Relaxed structures from a DFT study of gaseous AlCl3(AsH3); name: (arsine)trichloroaluminium

They can include metastable forms and fragments. An ion may have rearranged or come apart. Learned potentials proposed many of the starting structures.

The neutral form of AlCl3(AsH3) (1 Al, 1 As, 3 Cl and 3 H atoms, singlet), relaxed in ωB97X-D3(BJ):
8
pbc="F F F"
Al -0.752 -1.129 -0.336
Cl 0.64 -2.128 -1.554
Cl -2.375 -0.197 -1.292
Cl -1.088 -1.915 1.585
As 0.612 0.919 0.274
H 1.081 1.802 -0.842
H 1.905 0.707 0.999
H -0.023 1.941 1.166

The cation of AlCl3(AsH3) (1 Al, 1 As, 3 Cl and 3 H atoms, charge +1, doublet), relaxed in ωB97X-D3(BJ):
8
pbc="F F F"
Al -1.243 -1.629 0.384
Cl 0.871 -1.567 0.194
Cl -2.046 0.266 0.12
Cl -2.214 -3.369 0.763
As 1.01 1.242 -0.174
H 0.632 1.255 -1.616
H 2.503 1.299 -0.113
H 0.487 2.504 0.441

The anion of AlCl3(AsH3) (1 Al, 1 As, 3 Cl and 3 H atoms, charge -1, doublet), relaxed in ωB97X-D3(BJ):
8
pbc="F F F"
Al -0.732 -0.984 -0.382
Cl 0.29 -2.162 -1.878
Cl -2.505 -0.092 -1.247
Cl -1.296 -2.226 1.295
As 0.983 0.681 0.506
H 0.99 1.545 -0.735
H 2.287 1.715 1.174
H -0.017 1.523 1.268
